Relaxed structures from a DFT study of Si at the coincidence interface of Mo(001) with TiN(001)

They can include metastable forms and reference structures, such as a clean host or a free molecule. Learned potentials proposed many of the starting structures, and made any amorphous part.

A periodic cell (127 Mo and 1 Si atoms), relaxed in r2SCAN:
128
Lattice="12.6031 0 0 0 12.6031 0 0 0 12.6031" pbc="T T T"
Si 0 0.001 0
Mo 3.112 0 0.001
Mo 6.301 0.001 0
Mo -0.001 3.112 0
Mo 6.301 3.15 0
Mo 3.152 3.153 -0.001
Mo 9.45 3.153 0
Mo 0 6.302 0
Mo 3.149 6.302 -0.001
Mo 6.301 6.302 0
Mo 9.454 6.302 0
Mo 0 9.492 0
Mo 3.153 9.451 -0.001
Mo 6.302 9.455 -0.001
Mo 9.451 9.451 0
Mo 1.579 1.58 1.579
Mo 4.725 1.575 1.573
Mo 7.876 1.575 1.574
Mo 11.023 1.582 1.579
Mo 1.573 4.726 1.573
Mo 4.723 4.725 1.575
Mo 7.879 4.724 1.575
Mo 11.029 4.727 1.573
Mo 1.573 7.878 1.573
Mo 4.723 7.88 1.575
Mo 7.879 7.88 1.575
Mo 11.028 7.878 1.574
Mo 1.581 11.025 1.578
Mo 4.726 11.031 1.572
Mo 7.877 11.03 1.573
Mo 11.023 11.024 1.581
Mo -0.001 0.001 3.112
Mo 6.301 0.001 3.148
Mo 3.147 3.149 3.147
Mo 6.301 3.149 3.148
Mo 9.455 3.149 3.148
Mo 0 6.302 3.148
Mo 3.148 6.303 3.147
Mo 9.456 6.303 3.148
Mo 3.147 9.456 3.147
Mo 6.301 9.456 3.147
Mo 9.455 9.457 3.148
Mo 3.152 0.001 3.153
Mo 9.45 0.001 3.152
Mo 0 3.153 3.152
Mo 6.301 6.303 3.154
Mo 0 9.452 3.152
Mo 1.573 1.575 4.725
Mo 4.723 1.576 4.723
Mo 7.879 1.576 4.723
Mo 11.029 1.575 4.726
Mo 1.575 4.725 4.723
Mo 4.726 4.728 4.726
Mo 7.875 4.728 4.726
Mo 11.027 4.725 4.723
Mo 1.576 7.881 4.723
Mo 4.727 7.877 4.727
Mo 7.876 7.877 4.726
Mo 11.028 7.88 4.723
Mo 1.573 11.03 4.726
Mo 4.723 11.028 4.723
Mo 7.879 11.03 4.724
Mo 11.029 11.03 4.726
Mo 0 0.001 6.301
Mo 3.148 0 6.302
Mo 6.301 0.001 6.301
Mo 9.455 0.001 6.301
Mo 0 3.15 6.301
Mo 3.148 3.148 6.301
Mo 9.455 3.149 6.301
Mo 6.301 3.156 6.302
Mo 0 6.302 6.301
Mo 3.155 6.302 6.301
Mo 6.301 6.302 6.301
Mo 9.447 6.302 6.302
Mo 6.302 9.448 6.301
Mo 0 9.455 6.301
Mo 3.148 9.456 6.301
Mo 9.455 9.456 6.301
Mo 1.573 1.574 7.876
Mo 4.723 1.575 7.879
Mo 7.879 1.576 7.879
Mo 11.029 1.574 7.877
Mo 1.575 4.724 7.879
Mo 4.726 4.727 7.876
Mo 7.876 4.728 7.876
Mo 11.027 4.724 7.879
Mo 1.575 7.879 7.879
Mo 4.728 7.876 7.876
Mo 7.877 7.876 7.876
Mo 11.028 7.88 7.879
Mo 1.574 11.029 7.877
Mo 4.723 11.028 7.879
Mo 7.88 11.028 7.879
Mo 11.03 11.029 7.877
Mo 9.451 0 9.45
Mo 6.301 6.302 9.448
Mo 0 0 9.49
Mo 3.153 0 9.451
Mo 6.302 0 9.455
Mo 3.147 3.147 9.455
Mo 6.301 3.148 9.455
Mo 9.455 3.148 9.456
Mo 0 3.153 9.451
Mo -0.001 6.302 9.454
Mo 3.147 6.302 9.454
Mo 9.455 6.301 9.455
Mo 0 9.451 9.451
Mo 3.148 9.455 9.454
Mo 6.302 9.455 9.454
Mo 9.456 9.456 9.456
Mo 1.58 1.58 11.021
Mo 4.726 1.575 11.029
Mo 7.876 1.573 11.03
Mo 11.022 1.579 11.024
Mo 1.574 4.726 11.028
Mo 4.723 4.724 11.028
Mo 7.879 4.724 11.027
Mo 11.029 4.726 11.03
Mo 1.573 7.877 11.029
Mo 4.724 7.88 11.028
Mo 7.879 7.879 11.027
Mo 11.029 7.878 11.03
Mo 1.579 11.022 11.023
Mo 4.726 11.029 11.028
Mo 7.877 11.029 11.029
Mo 11.024 11.024 11.024
Mo 9.49 0.001 12.602

A periodic cell (128 Mo and 1 Si atoms), relaxed in r2SCAN:
129
Lattice="12.6031 0 0 0 12.6031 0 0 0 12.6031" pbc="T T T"
Si 1.577 0 0.001
Mo 3.767 -0.001 -0.001
Mo 6.399 0 0
Mo 9.355 0 0.003
Mo 11.989 0.001 0.003
Mo 3.177 3.159 0.001
Mo 6.319 3.171 0.001
Mo 9.434 3.17 0.002
Mo 12.575 3.16 0.001
Mo 0.002 6.303 0.003
Mo 3.149 6.301 0
Mo 6.301 6.301 0.001
Mo 9.452 6.302 0.002
Mo 3.179 9.443 0.002
Mo 6.32 9.433 0.001
Mo 9.435 9.433 0.002
Mo 12.577 9.444 0.002
Mo 4.795 1.648 1.649
Mo 7.878 1.6 1.602
Mo 1.577 4.736 1.572
Mo 4.727 4.739 1.579
Mo 7.877 4.738 1.581
Mo 11.028 4.74 1.581
Mo 1.576 7.868 1.573
Mo 4.727 7.864 1.579
Mo 7.877 7.867 1.581
Mo 11.028 7.865 1.581
Mo 4.794 10.955 1.649
Mo 7.877 11.004 1.601
Mo 10.96 1.65 1.651
Mo 1.574 1.66 1.659
Mo 1.576 10.945 1.658
Mo 10.961 10.956 1.651
Mo 3.178 0 3.159
Mo 6.32 0 3.171
Mo 9.435 0 3.172
Mo 12.576 0 3.161
Mo 3.159 3.176 3.176
Mo 6.309 3.172 3.173
Mo 9.444 3.173 3.175
Mo 12.593 3.177 3.177
Mo 0.001 6.302 3.156
Mo 3.151 6.301 3.154
Mo 6.301 6.302 3.156
Mo 9.453 6.302 3.156
Mo 3.16 9.426 3.177
Mo 6.309 9.432 3.173
Mo 9.444 9.431 3.174
Mo 12.595 9.428 3.178
Mo 1.576 1.572 4.735
Mo 4.727 1.578 4.741
Mo 7.877 1.58 4.738
Mo 11.028 1.579 4.741
Mo 1.575 4.728 4.728
Mo 4.727 4.73 4.732
Mo 7.876 4.73 4.73
Mo 11.027 4.73 4.732
Mo 1.575 7.876 4.728
Mo 4.728 7.874 4.732
Mo 7.877 7.874 4.73
Mo 11.027 7.873 4.732
Mo 1.576 11.031 4.736
Mo 4.727 11.025 4.741
Mo 7.877 11.024 4.739
Mo 11.029 11.026 4.741
Mo 0.002 0 6.304
Mo 3.149 0 6.302
Mo 6.301 -0.001 6.302
Mo 9.452 0.001 6.303
Mo 0 3.154 6.303
Mo 3.151 3.153 6.303
Mo 6.301 3.155 6.303
Mo 9.452 3.156 6.304
Mo 0.005 6.302 6.304
Mo 3.145 6.301 6.302
Mo 6.297 6.301 6.303
Mo 9.457 6.302 6.303
Mo 0 9.45 6.303
Mo 3.151 9.449 6.303
Mo 6.301 9.448 6.302
Mo 9.453 9.448 6.303
Mo 1.574 1.572 7.87
Mo 4.725 1.577 7.864
Mo 7.877 1.58 7.867
Mo 11.027 1.578 7.865
Mo 1.575 4.727 7.878
Mo 4.727 4.731 7.874
Mo 7.877 4.729 7.876
Mo 11.026 4.729 7.874
Mo 1.575 7.875 7.878
Mo 4.726 7.873 7.874
Mo 7.877 7.873 7.876
Mo 11.026 7.873 7.874
Mo 1.575 11.031 7.87
Mo 4.725 11.025 7.865
Mo 7.877 11.023 7.867
Mo 11.027 11.025 7.865
Mo 3.178 0 9.445
Mo 6.319 0 9.433
Mo 9.434 0 9.435
Mo 12.576 0.001 9.446
Mo 3.159 3.176 9.428
Mo 6.31 3.172 9.432
Mo 9.444 3.172 9.433
Mo 12.594 3.177 9.429
Mo 9.453 6.301 9.45
Mo 3.16 9.426 9.428
Mo 6.31 9.43 9.431
Mo 9.445 9.431 9.433
Mo 12.595 9.428 9.43
Mo 0 6.302 9.452
Mo 3.149 6.301 9.45
Mo 6.301 6.301 9.45
Mo 1.574 1.658 10.948
Mo 1.577 10.944 10.947
Mo 4.793 1.647 10.955
Mo 7.877 1.599 11.004
Mo 10.96 1.648 10.957
Mo 1.575 4.735 11.033
Mo 4.725 4.738 11.025
Mo 7.877 4.737 11.025
Mo 11.027 4.74 11.026
Mo 1.573 7.868 11.034
Mo 4.726 7.863 11.025
Mo 7.877 7.866 11.025
Mo 11.026 7.864 11.027
Mo 4.794 10.953 10.955
Mo 7.876 11.004 11.004
Mo 10.959 10.956 10.957

A periodic cell (73 Mo, 36 N, 1 Si and 36 Ti atoms), relaxed in r2SCAN with the first 26 atoms held:
146
Lattice="6.3013 6.3013 0 -6.3013 6.3013 0 -0.3913 -0.3913 23.6406" pbc="T T T"
Ti 0.128 2.231 19.224
N -2.032 6.373 19.151
Ti 2.118 4.221 19.257
N -4.114 4.291 19.339
Ti 0.077 6.375 19.267
Ti -2.03 8.482 19.267
Ti 2.101 8.51 19.252
Ti 0.106 10.506 19.252
Ti -2.035 4.213 19.351
N 0.045 4.298 19.352
N 4.235 4.281 19.358
N 2.178 6.338 19.358
Ti -4.191 6.37 19.351
Ti 4.269 6.372 19.354
N 0.043 8.448 19.354
N -4.107 8.45 19.352
N 0.029 0.049 19.465
N -2.054 2.132 19.465
Mo -3.588 4.816 21.495
Mo -0.289 4.812 21.5
Mo 2.977 5.08 21.509
Mo -3.592 8.115 21.5
Mo -0.277 8.128 21.508
Mo -0.518 1.585 21.584
Mo 3.044 7.966 21.555
Mo -0.438 11.449 21.555
Mo 0.068 2.171 0.99
Mo -3.088 5.318 0.978
Mo 0.054 5.32 0.972
Mo 3.194 5.297 0.979
Mo -3.083 8.459 0.973
Mo 0.048 8.452 0.975
Mo 3.191 8.469 0.995
Mo 0.064 11.596 0.994
Mo -1.52 3.744 2.528
Mo 1.633 3.736 2.519
Mo -4.663 6.885 2.528
Mo -1.518 6.887 2.502
Mo 1.626 6.883 2.518
Mo -1.52 10.031 2.519
Mo 1.631 10.036 2.526
Mo 4.781 6.885 2.574
Mo 0.057 2.162 4.115
Mo -3.094 5.311 4.138
Mo 0.056 5.32 4.13
Mo 3.205 5.308 4.138
Mo -3.088 8.461 4.132
Mo 0.054 8.46 4.147
Mo 3.198 8.462 4.139
Mo 0.057 11.603 4.138
Mo -1.527 3.743 5.672
Mo 1.64 3.744 5.67
Mo -4.664 6.879 5.671
Mo -1.521 6.884 5.681
Mo 1.635 6.884 5.683
Mo 4.772 6.877 5.686
Mo -1.521 10.04 5.684
Mo 1.633 10.038 5.686
Mo 0.057 2.161 7.19
Mo -3.094 5.312 7.301
Mo 0.056 5.344 7.275
Mo 3.206 5.309 7.297
Mo -3.06 8.461 7.276
Mo 0.055 8.46 7.273
Mo 3.175 8.461 7.274
Mo 0.056 11.579 7.274
Mo -1.394 3.612 8.754
Mo 1.511 3.614 8.754
Mo -1.587 6.816 8.847
Mo 1.702 6.815 8.841
Mo -4.793 7.008 8.752
Mo 4.907 7.009 8.76
Mo -1.59 10.109 8.845
Mo 1.703 10.106 8.841
Si 0.057 8.463 9.991
Mo 0.061 2.158 10.545
Mo 0.067 5.851 10.741
Mo -2.561 8.467 10.738
Mo 2.658 8.461 10.751
Mo 0.059 11.068 10.75
Mo -2.182 4.389 10.98
Mo 2.294 4.399 10.982
Mo -4.014 6.224 10.981
Mo 4.125 6.232 10.989
Ti 0.06 8.465 12.593
N 0.058 6.357 12.843
N -2.049 8.463 12.84
N 0.055 2.158 12.873
N 2.162 8.461 12.86
N 0.056 10.568 12.858
Ti 0.056 0.117 12.974
Ti -1.988 2.161 12.975
Ti 2.101 2.163 12.977
Ti -4.183 4.221 13.023
Ti 0.059 4.203 12.975
N -2.042 4.261 13.02
N 2.158 4.261 13.029
N -4.145 6.363 13.021
Ti -2.003 6.4 13.007
Ti 2.12 6.4 13.022
N 4.26 6.364 13.035
Ti -2.005 10.526 13.021
N -2.046 6.359 15.046
Ti 0.059 6.388 15.041
Ti -2.017 8.465 15.039
N 0.058 8.463 15.014
N -2.053 2.161 15.086
Ti 0.057 2.161 15.118
N -4.14 4.264 15.075
Ti -2.039 4.256 15.053
N 0.056 4.273 15.073
Ti 2.153 4.257 15.072
N 4.258 4.265 15.075
N -6.244 6.352 15.087
Ti -4.149 6.365 15.054
N 2.162 6.362 15.076
Ti 4.264 6.368 15.074
N -4.133 8.461 15.073
Ti 2.134 8.463 15.065
Ti 0.058 10.539 15.064
Ti 0.041 0.057 17.244
Ti -2.047 2.144 17.244
N 0.056 2.16 17.192
N -2.044 4.249 17.208
Ti -4.126 4.28 17.18
Ti 0.038 4.281 17.196
N 2.158 4.262 17.186
Ti 4.26 4.288 17.197
N -4.156 6.362 17.208
Ti -2.048 6.356 17.184
N 0.065 6.365 17.178
Ti 2.182 6.363 17.197
N 4.262 6.367 17.227
Ti -4.124 8.443 17.197
N -2.04 8.47 17.177
Ti 0.046 8.452 17.206
N 2.159 8.464 17.181
N 0.058 10.563 17.181
Mo -1.912 6.494 22.943
Mo 1.241 3.345 22.989
Mo -1.909 3.368 23.027
Mo -5.038 6.496 23.026
Mo 1.222 6.498 22.984
Mo -1.906 9.628 22.984
Mo 1.233 9.637 22.994
Mo 4.383 6.487 23.174

A periodic cell (73 Mo, 36 N, 1 Si and 36 Ti atoms), relaxed in r2SCAN with the first 26 atoms held:
146
Lattice="6.3013 6.3013 0 -6.3013 6.3013 0 -0.3913 -0.3913 23.6406" pbc="T T T"
Ti 0.128 2.231 19.224
N -2.032 6.373 19.151
Ti 2.118 4.221 19.257
N -4.114 4.291 19.339
Ti 0.077 6.375 19.267
Ti -2.03 8.482 19.267
Ti 2.101 8.51 19.252
Ti 0.106 10.506 19.252
Ti -2.035 4.213 19.351
N 0.045 4.298 19.352
N 4.235 4.281 19.358
N 2.178 6.338 19.358
Ti -4.191 6.37 19.351
Ti 4.269 6.372 19.354
N 0.043 8.448 19.354
N -4.107 8.45 19.352
N 0.029 0.049 19.465
N -2.054 2.132 19.465
Mo -3.588 4.816 21.495
Mo -0.289 4.812 21.5
Mo 2.977 5.08 21.509
Mo -3.592 8.115 21.5
Mo -0.277 8.128 21.508
Mo -0.518 1.585 21.584
Mo 3.044 7.966 21.555
Mo -0.438 11.449 21.555
Mo 0.105 2.171 0.987
Mo -3.051 5.318 0.977
Mo 0.091 5.322 0.974
Mo 3.23 5.296 0.981
Mo -3.044 8.457 0.973
Mo 0.086 8.453 0.976
Mo 3.224 8.469 0.998
Mo 0.1 11.595 0.995
Mo -1.469 3.745 2.523
Mo 1.684 3.736 2.518
Mo -4.612 6.884 2.525
Mo -1.468 6.887 2.512
Mo 1.675 6.885 2.53
Mo -1.469 10.029 2.53
Mo 1.681 10.035 2.539
Mo 4.832 6.883 2.57
Mo 0.124 2.161 4.106
Mo -3.028 5.312 4.133
Mo 0.123 5.321 4.132
Mo 3.271 5.307 4.133
Mo -3.018 8.461 4.13
Mo 0.124 8.46 4.146
Mo 3.265 8.462 4.145
Mo 0.125 11.6 4.141
Mo -1.441 3.749 5.651
Mo 1.723 3.747 5.662
Mo -4.58 6.875 5.664
Mo -1.44 6.888 5.705
Mo 1.72 6.886 5.71
Mo 4.859 6.871 5.668
Mo -1.441 10.037 5.708
Mo 1.717 10.036 5.714
Mo 0.161 2.162 7.163
Mo -3.005 5.32 7.286
Mo 3.294 5.302 7.284
Mo 0.151 5.367 7.286
Mo -2.959 8.462 7.284
Mo 0.154 8.46 7.284
Mo 3.285 8.46 7.272
Mo 0.152 11.558 7.285
Mo 1.603 3.618 8.73
Mo -1.279 3.667 8.689
Mo -4.697 7.007 8.729
Mo 5.023 6.955 8.693
Mo -1.494 6.844 8.91
Mo 1.878 6.797 8.926
Mo -1.497 10.082 8.911
Mo 1.881 10.129 8.926
Mo 0.286 8.466 10.018
Si 3.481 8.461 10.153
Mo 0.151 2.159 10.552
Mo 0.069 11.254 10.642
Mo 0.074 5.682 10.652
Mo -2.663 8.465 10.653
Mo -2.17 4.427 10.979
Mo 2.294 4.383 11.009
Mo -4.01 6.238 11.007
Mo 4.129 6.195 10.987
Ti 0.013 8.463 12.716
N 0.032 6.334 12.832
N -2.084 8.462 12.829
N 0.029 10.591 12.847
Ti -2.109 2.16 12.856
N 0.019 2.158 12.881
Ti 0.03 0.124 12.976
Ti 2.094 2.162 12.985
Ti -4.231 4.172 12.994
Ti 0.033 4.194 12.979
N -2.081 4.25 12.998
N 2.136 4.26 13.033
N -4.166 6.363 13.025
Ti -2.003 6.407 12.993
Ti 2.074 6.45 12.995
N 4.222 6.373 13.01
N 2.095 8.46 13.013
Ti -2.004 10.52 13.002
Ti -2.07 4.237 15.027
Ti -4.168 6.365 15.045
N -2.065 6.351 15.04
Ti 0.04 6.377 15.041
Ti 4.234 6.383 15.046
Ti -2.048 8.466 15.044
N 0.03 8.464 15.031
N 0.033 0.054 15.081
N -2.072 2.16 15.067
Ti 0.027 2.162 15.113
N 2.144 2.159 15.075
N -4.167 4.263 15.068
N 0.032 4.269 15.069
Ti 2.134 4.254 15.063
N 4.239 4.273 15.07
N 2.136 6.363 15.069
Ti 2.115 8.464 15.114
Ti 0.038 10.548 15.066
Ti 0.027 0.061 17.24
N 0.044 2.161 17.186
N -2.056 4.248 17.199
Ti -4.136 4.282 17.191
Ti 0.025 4.279 17.192
N 2.147 4.263 17.185
Ti 4.248 4.29 17.198
N -4.167 6.361 17.208
Ti -2.062 6.354 17.185
N 0.054 6.362 17.18
Ti 2.175 6.363 17.208
N 4.251 6.369 17.218
Ti -4.134 8.442 17.195
N -2.053 8.47 17.179
Ti 0.028 8.45 17.197
N 2.148 8.463 17.203
N 0.047 10.566 17.183
Ti -2.053 2.143 17.264
Mo -1.894 6.493 22.948
Mo 1.262 3.348 22.99
Mo -1.891 3.368 23.024
Mo -5.022 6.495 23.024
Mo 1.237 6.499 22.991
Mo -1.887 9.628 22.991
Mo 1.252 9.634 23.002
Mo 4.399 6.488 23.174

A periodic cell (73 Mo, 36 N, 1 Si and 36 Ti atoms), relaxed in r2SCAN with the first 26 atoms held:
146
Lattice="6.3013 6.3013 0 -6.3013 6.3013 0 -0.3913 -0.3913 23.6406" pbc="T T T"
Ti 0.128 2.231 19.224
N -2.032 6.373 19.151
Ti 2.118 4.221 19.257
N -4.114 4.291 19.339
Ti 0.077 6.375 19.267
Ti -2.03 8.482 19.267
Ti 2.101 8.51 19.252
Ti 0.106 10.506 19.252
Ti -2.035 4.213 19.351
N 0.045 4.298 19.352
N 4.235 4.281 19.358
N 2.178 6.338 19.358
Ti -4.191 6.37 19.351
Ti 4.269 6.372 19.354
N 0.043 8.448 19.354
N -4.107 8.45 19.352
N 0.029 0.049 19.465
N -2.054 2.132 19.465
Mo -3.588 4.816 21.495
Mo -0.289 4.812 21.5
Mo 2.977 5.08 21.509
Mo -3.592 8.115 21.5
Mo -0.277 8.128 21.508
Mo -0.518 1.585 21.584
Mo 3.044 7.966 21.555
Mo -0.438 11.449 21.555
Mo 0.069 2.135 0.989
Mo -3.088 5.281 0.978
Mo 0.055 5.288 0.974
Mo 3.195 5.261 0.979
Mo -3.079 8.421 0.974
Mo 0.048 8.416 0.973
Mo 3.188 8.432 0.997
Mo 0.065 11.558 0.993
Mo -1.521 3.693 2.522
Mo 1.635 3.686 2.514
Mo -4.662 6.831 2.525
Mo -1.517 6.836 2.513
Mo 1.624 6.833 2.529
Mo -1.521 9.978 2.529
Mo 1.629 9.984 2.538
Mo 4.78 6.832 2.573
Mo 0.058 2.095 4.106
Mo -3.096 5.243 4.133
Mo 3.206 5.241 4.134
Mo 0.055 5.251 4.136
Mo -3.085 8.393 4.132
Mo 0.055 8.39 4.144
Mo 3.196 8.393 4.141
Mo 0.056 11.533 4.138
Mo -1.532 3.656 5.65
Mo 1.646 3.657 5.648
Mo -4.662 6.793 5.664
Mo -1.521 6.799 5.708
Mo 1.632 6.797 5.71
Mo 4.768 6.792 5.68
Mo -1.517 9.958 5.709
Mo 1.629 9.955 5.711
Mo 0.056 2.056 7.163
Mo -3.101 5.222 7.286
Mo 0.057 5.232 7.274
Mo 3.214 5.22 7.284
Mo -3.039 8.365 7.285
Mo 0.054 8.359 7.282
Mo 3.151 8.365 7.285
Mo 0.057 11.477 7.285
Mo -1.451 3.496 8.687
Mo 1.565 3.495 8.688
Mo -4.787 6.915 8.729
Mo 4.902 6.916 8.734
Mo -1.603 6.643 8.93
Mo 1.718 6.64 8.927
Mo -1.564 10.015 8.91
Mo 1.678 10.014 8.905
Mo 0.058 8.248 10.019
Si 0.057 5.033 10.149
Mo 0.054 2.058 10.549
Mo -2.737 8.449 10.638
Mo 2.844 8.449 10.646
Mo 0.06 11.175 10.656
Mo -2.212 4.387 10.979
Mo 2.328 4.392 10.979
Mo -4.025 6.22 11.008
Mo 4.14 6.225 11.015
Ti 0.06 8.51 12.72
N -2.07 8.489 12.83
N 2.188 8.487 12.845
N 0.057 10.605 12.848
N 0.056 2.193 12.88
Ti 0.062 4.324 12.862
Ti 0.057 0.123 12.983
Ti -1.979 2.187 12.975
Ti 2.094 2.19 12.978
Ti -4.189 4.22 13.006
N -2.032 4.299 12.997
N 2.149 4.299 13.005
N -4.145 6.384 13.024
Ti -1.951 6.45 12.983
N 0.06 6.429 12.997
Ti 2.073 6.448 12.993
N 4.262 6.385 13.037
Ti -1.998 10.523 13.002
Ti -2.021 4.285 15.026
Ti 2.138 4.287 15.045
Ti -4.152 6.382 15.046
N -2.043 6.386 15.039
Ti -2.026 8.484 15.042
N 0.06 8.493 15.03
N 0.058 0.075 15.088
N -2.048 2.185 15.08
Ti 0.058 2.192 15.114
N 2.166 2.183 15.067
N -4.132 4.284 15.069
N 0.057 4.291 15.053
N 4.252 4.284 15.069
Ti 0.063 6.405 15.094
N 2.161 6.388 15.069
Ti 4.266 6.385 15.065
Ti 2.143 8.483 15.065
Ti 0.058 10.569 15.068
Ti 0.04 0.068 17.243
Ti -2.044 2.156 17.24
N 0.056 2.172 17.185
Ti -4.123 4.29 17.181
N -2.042 4.261 17.198
Ti 0.039 4.289 17.214
N 2.157 4.274 17.176
Ti 4.257 4.3 17.198
N -4.155 6.372 17.207
Ti -2.052 6.364 17.192
N 0.065 6.376 17.199
Ti 2.188 6.374 17.208
N 4.264 6.378 17.227
Ti -4.126 8.457 17.191
N -2.042 8.482 17.181
Ti 0.046 8.466 17.197
N 2.162 8.475 17.183
N 0.059 10.577 17.182
Mo -1.912 6.474 22.948
Mo 1.24 3.326 22.987
Mo -1.909 3.351 23.026
Mo -5.038 6.478 23.026
Mo 1.221 6.479 22.988
Mo -1.907 9.609 22.989
Mo 1.233 9.616 23
Mo 4.383 6.469 23.175

A periodic cell (74 Mo, 36 N, 1 Si and 36 Ti atoms), relaxed in r2SCAN with the first 26 atoms held:
147
Lattice="6.3013 6.3013 0 -6.3013 6.3013 0 -0.3913 -0.3913 23.6406" pbc="T T T"
Ti 0.128 2.231 19.224
N -2.032 6.373 19.151
Ti 2.118 4.221 19.257
N -4.114 4.291 19.339
Ti 0.077 6.375 19.267
Ti -2.03 8.482 19.267
Ti 2.101 8.51 19.252
Ti 0.106 10.506 19.252
Ti -2.035 4.213 19.351
N 0.045 4.298 19.352
N 4.235 4.281 19.358
N 2.178 6.338 19.358
Ti -4.191 6.37 19.351
Ti 4.269 6.372 19.354
N 0.043 8.448 19.354
N -4.107 8.45 19.352
N 0.029 0.049 19.465
N -2.054 2.132 19.465
Mo -3.588 4.816 21.495
Mo -0.289 4.812 21.5
Mo 2.977 5.08 21.509
Mo -3.592 8.115 21.5
Mo -0.277 8.128 21.508
Mo -0.518 1.585 21.584
Mo 3.044 7.966 21.555
Mo -0.438 11.449 21.555
Mo 0.068 2.222 0.967
Mo 3.192 5.345 0.957
Mo -3.087 5.367 0.953
Mo 0.052 5.374 0.952
Mo -3.081 8.51 0.954
Mo 0.048 8.504 0.958
Mo 3.188 8.52 0.973
Mo 0.066 11.644 0.975
Mo -1.521 3.815 2.497
Mo 1.632 3.808 2.489
Mo -4.659 6.956 2.492
Mo -1.516 6.957 2.481
Mo 1.623 6.956 2.498
Mo 4.779 6.957 2.539
Mo -1.519 10.098 2.496
Mo 1.63 10.105 2.504
Mo 0.056 2.257 4.071
Mo -3.094 5.403 4.088
Mo 0.056 5.411 4.095
Mo 3.204 5.401 4.087
Mo -3.083 8.553 4.096
Mo 0.053 8.551 4.111
Mo 3.193 8.555 4.103
Mo 0.057 11.697 4.097
Mo -1.532 3.856 5.623
Mo 1.645 3.857 5.619
Mo -4.662 7.008 5.605
Mo 4.77 7.007 5.621
Mo -1.515 10.163 5.648
Mo 1.628 10.161 5.65
Mo -1.515 6.997 5.657
Mo 1.627 6.996 5.66
Mo 0.058 2.332 7.121
Mo -3.105 5.429 7.202
Mo 3.219 5.426 7.196
Mo 0.056 5.463 7.237
Mo -3.017 8.612 7.229
Mo 0.054 8.612 7.24
Mo 3.13 8.613 7.226
Mo 0.057 11.764 7.196
Mo -4.649 7.24 8.612
Mo 4.761 7.242 8.618
Mo -1.417 3.759 8.72
Mo 1.534 3.762 8.719
Mo -1.686 6.816 8.814
Mo 1.805 6.814 8.809
Mo -1.544 10.368 8.86
Mo 1.657 10.366 8.86
Si -6.245 6.003 9.925
Mo 0.061 8.201 9.932
Mo 0.058 2.335 10.556
Mo -2.586 8.569 10.71
Mo 2.689 8.556 10.727
Mo 0.063 5.728 10.768
Mo -2.191 4.374 11.023
Mo 2.302 4.378 11.023
Mo -3.979 6.196 10.97
Mo 4.094 6.2 10.98
Mo 0.054 10.295 11.105
Ti -6.245 6.322 12.829
N 0.056 2.11 12.882
N 0.059 6.268 12.869
Ti 0.061 8.342 12.889
N -2.077 8.412 12.903
N 2.195 8.41 12.923
Ti -1.991 2.114 12.972
Ti 2.107 2.117 12.973
Ti -4.171 4.174 13.043
Ti 0.059 4.171 13.007
N -4.152 6.318 13.011
N 4.268 6.319 13.025
Ti -2.015 6.378 13.007
Ti 2.133 6.376 13.018
Ti -2.018 10.479 13.04
N -2.039 4.221 13.055
N 2.156 4.221 13.062
N 0.057 10.498 13.13
Ti -4.165 6.328 15.046
Ti 0.06 6.332 15.042
N -2.044 2.126 15.093
Ti 0.058 2.115 15.124
N -4.137 4.231 15.111
Ti -2.035 4.224 15.08
N 0.057 4.23 15.094
Ti 2.151 4.226 15.098
N -6.244 6.333 15.073
N -2.053 6.329 15.06
N 2.169 6.331 15.089
Ti 4.28 6.33 15.066
N -4.141 8.426 15.078
Ti -2.042 8.436 15.065
N 0.059 8.418 15.057
Ti 2.158 8.433 15.088
N -2.047 10.533 15.11
Ti 0.057 10.526 15.116
N 0.057 2.142 17.191
N -2.043 4.233 17.22
N 2.157 4.246 17.197
Ti -4.118 4.268 17.216
Ti 0.036 4.267 17.208
Ti 4.256 4.28 17.232
N -4.158 6.346 17.21
Ti -2.053 6.338 17.195
N 0.066 6.346 17.185
Ti 2.19 6.347 17.216
N 4.266 6.353 17.228
Ti -4.126 8.423 17.204
Ti 0.045 8.428 17.203
N 2.162 8.446 17.195
N -2.044 8.455 17.192
N 0.058 10.55 17.207
Ti 0.038 0.049 17.278
Ti -2.044 2.124 17.255
Mo -1.913 6.519 22.931
Mo -1.91 3.392 23.011
Mo 1.246 3.372 22.974
Mo -5.037 6.522 23.011
Mo 1.221 6.524 22.975
Mo -1.905 9.649 22.976
Mo 1.23 9.662 22.986
Mo 4.383 6.51 23.16
